Relaxed structures: Pm-3m NiAl(111) on I-43d Bi4Ge3O12(110)

11 cells of NiAl(111) on 2 of Bi4Ge3O12(110), with [2-31] along [001]; the film is strained by +3.1% and −3.3% in the plane and +0.3% along its normal. The learned potential PET-MAD placed the film on the substrate, for up to three pairs of terminations. DFT then relaxed up to 6 Å on each side of the interface, with the rest of the substrate held and the rest of the film rigid, and the same atoms of each slab alone.

The strained slab of Pm-3m NiAl(111) alone (77 Al and 77 Ni atoms), relaxed in r2SCAN+rVV10:
154
Lattice="6.0437 8.5471 0 -12.0874 8.5471 0 0 0 24" pbc="T T F"
Ni -2.371 1.887 6.786
Ni 1.476 2.664 6.786
Ni -5.118 4.995 6.786
Ni -1.272 5.771 6.786
Ni 2.574 6.549 6.786
Ni -7.865 8.102 6.786
Ni -4.019 8.879 6.786
Ni -0.173 9.657 6.786
Ni -6.766 11.987 6.786
Ni -2.921 12.765 6.786
Ni -5.668 15.873 6.786
Al -0.71 3.501 7.294
Al -7.304 5.832 7.294
Al -3.457 6.609 7.294
Al 0.388 7.386 7.294
Al 4.234 8.164 7.294
Al -10.051 8.94 7.295
Al -6.205 9.717 7.294
Al -2.359 10.494 7.295
Al 1.487 11.272 7.295
Al -8.952 12.825 7.294
Al -5.107 13.602 7.294
Ni -0.163 1.186 8.125
Ni -2.91 4.294 8.125
Ni 0.936 5.071 8.125
Ni -5.657 7.402 8.125
Ni -1.811 8.179 8.125
Ni 2.034 8.957 8.125
Ni -8.404 10.51 8.125
Ni -4.559 11.287 8.125
Ni -0.713 12.065 8.125
Ni -7.306 14.396 8.125
Ni -3.46 15.172 8.125
Al -2.361 2.032 9.051
Al 1.485 2.809 9.051
Al -5.108 5.14 9.051
Al -1.262 5.917 9.051
Al 2.584 6.695 9.051
Al -7.855 8.248 9.051
Al -4.009 9.025 9.051
Al -0.163 9.803 9.051
Al -6.756 12.133 9.051
Al -2.911 12.91 9.051
Al -5.657 16.018 9.051
Ni -0.713 3.629 9.835
Ni -7.306 5.96 9.835
Ni -3.46 6.737 9.835
Ni 0.385 7.514 9.835
Ni 4.232 8.291 9.835
Ni -10.053 9.068 9.835
Ni -6.208 9.845 9.835
Ni -2.362 10.622 9.835
Ni 1.485 11.399 9.835
Ni -8.955 12.953 9.835
Ni -5.109 13.73 9.835
Al -0.156 1.317 10.644
Al -2.903 4.425 10.644
Al 0.942 5.203 10.644
Al -9.497 6.756 10.644
Al -5.651 7.533 10.644
Al -1.805 8.311 10.644
Al 2.041 9.087 10.644
Al -8.398 10.642 10.644
Al -4.552 11.418 10.644
Al -0.706 12.195 10.644
Al -7.299 14.527 10.644
Ni -2.348 2.129 11.485
Ni 1.498 2.906 11.485
Ni -5.095 5.237 11.485
Ni -1.249 6.014 11.485
Ni 2.597 6.79 11.485
Ni -7.843 8.345 11.485
Ni -3.997 9.122 11.485
Ni -0.15 9.898 11.485
Ni -6.744 12.23 11.485
Ni -2.898 13.007 11.485
Ni -5.645 16.115 11.485
Al -0.693 3.714 12.308
Al 3.153 4.491 12.308
Al -7.286 6.045 12.308
Al -3.44 6.822 12.308
Al 0.406 7.599 12.308
Al 4.252 8.376 12.308
Al -10.033 9.153 12.308
Al -6.187 9.93 12.308
Al -2.341 10.707 12.308
Al 1.505 11.484 12.308
Al -5.088 13.816 12.308
Ni -0.134 1.419 13.146
Ni -2.881 4.527 13.146
Ni 0.965 5.304 13.146
Ni -9.474 6.858 13.146
Ni -5.628 7.635 13.146
Ni -1.782 8.412 13.146
Ni 2.064 9.189 13.146
Ni -8.376 10.743 13.146
Ni -4.529 11.52 13.146
Ni -0.684 12.297 13.146
Ni -7.277 14.628 13.146
Al -2.324 2.234 13.962
Al 1.522 3.011 13.962
Al -5.071 5.341 13.962
Al -1.225 6.119 13.962
Al 2.621 6.896 13.962
Al -7.818 8.45 13.962
Al -3.972 9.227 13.962
Al -0.126 10.004 13.962
Al -6.719 12.335 13.962
Al -2.873 13.112 13.962
Al -5.62 16.22 13.962
Ni -0.664 3.838 14.757
Ni 3.182 4.615 14.757
Ni -7.257 6.169 14.757
Ni -3.411 6.946 14.757
Ni 0.435 7.723 14.757
Ni 4.281 8.5 14.757
Ni -10.004 9.277 14.757
Ni -6.158 10.054 14.757
Ni -2.312 10.831 14.757
Ni 1.534 11.608 14.757
Ni -5.059 13.939 14.757
Al -0.11 1.521 15.692
Al -2.857 4.629 15.692
Al 0.989 5.406 15.692
Al -9.45 6.96 15.692
Al -5.604 7.737 15.692
Al -1.758 8.514 15.692
Al 2.088 9.291 15.692
Al -8.351 10.845 15.692
Al -4.505 11.622 15.692
Al -0.659 12.399 15.692
Al -7.252 14.73 15.692
Ni -2.301 2.317 16.383
Ni 1.545 3.094 16.383
Ni -5.048 5.425 16.383
Ni -1.202 6.202 16.383
Ni 2.644 6.979 16.383
Ni -7.795 8.533 16.383
Ni -3.949 9.31 16.383
Ni -0.103 10.087 16.383
Ni -6.696 12.418 16.383
Ni -2.85 13.195 16.383
Ni -5.598 16.303 16.383
Al -0.652 3.883 17.201
Al 3.194 4.66 17.201
Al -7.245 6.214 17.201
Al -3.399 6.991 17.201
Al 0.447 7.768 17.201
Al 4.293 8.545 17.201
Al -9.992 9.322 17.201
Al -6.146 10.099 17.201
Al -2.3 10.876 17.201
Al 1.546 11.653 17.201
Al -5.047 13.984 17.201
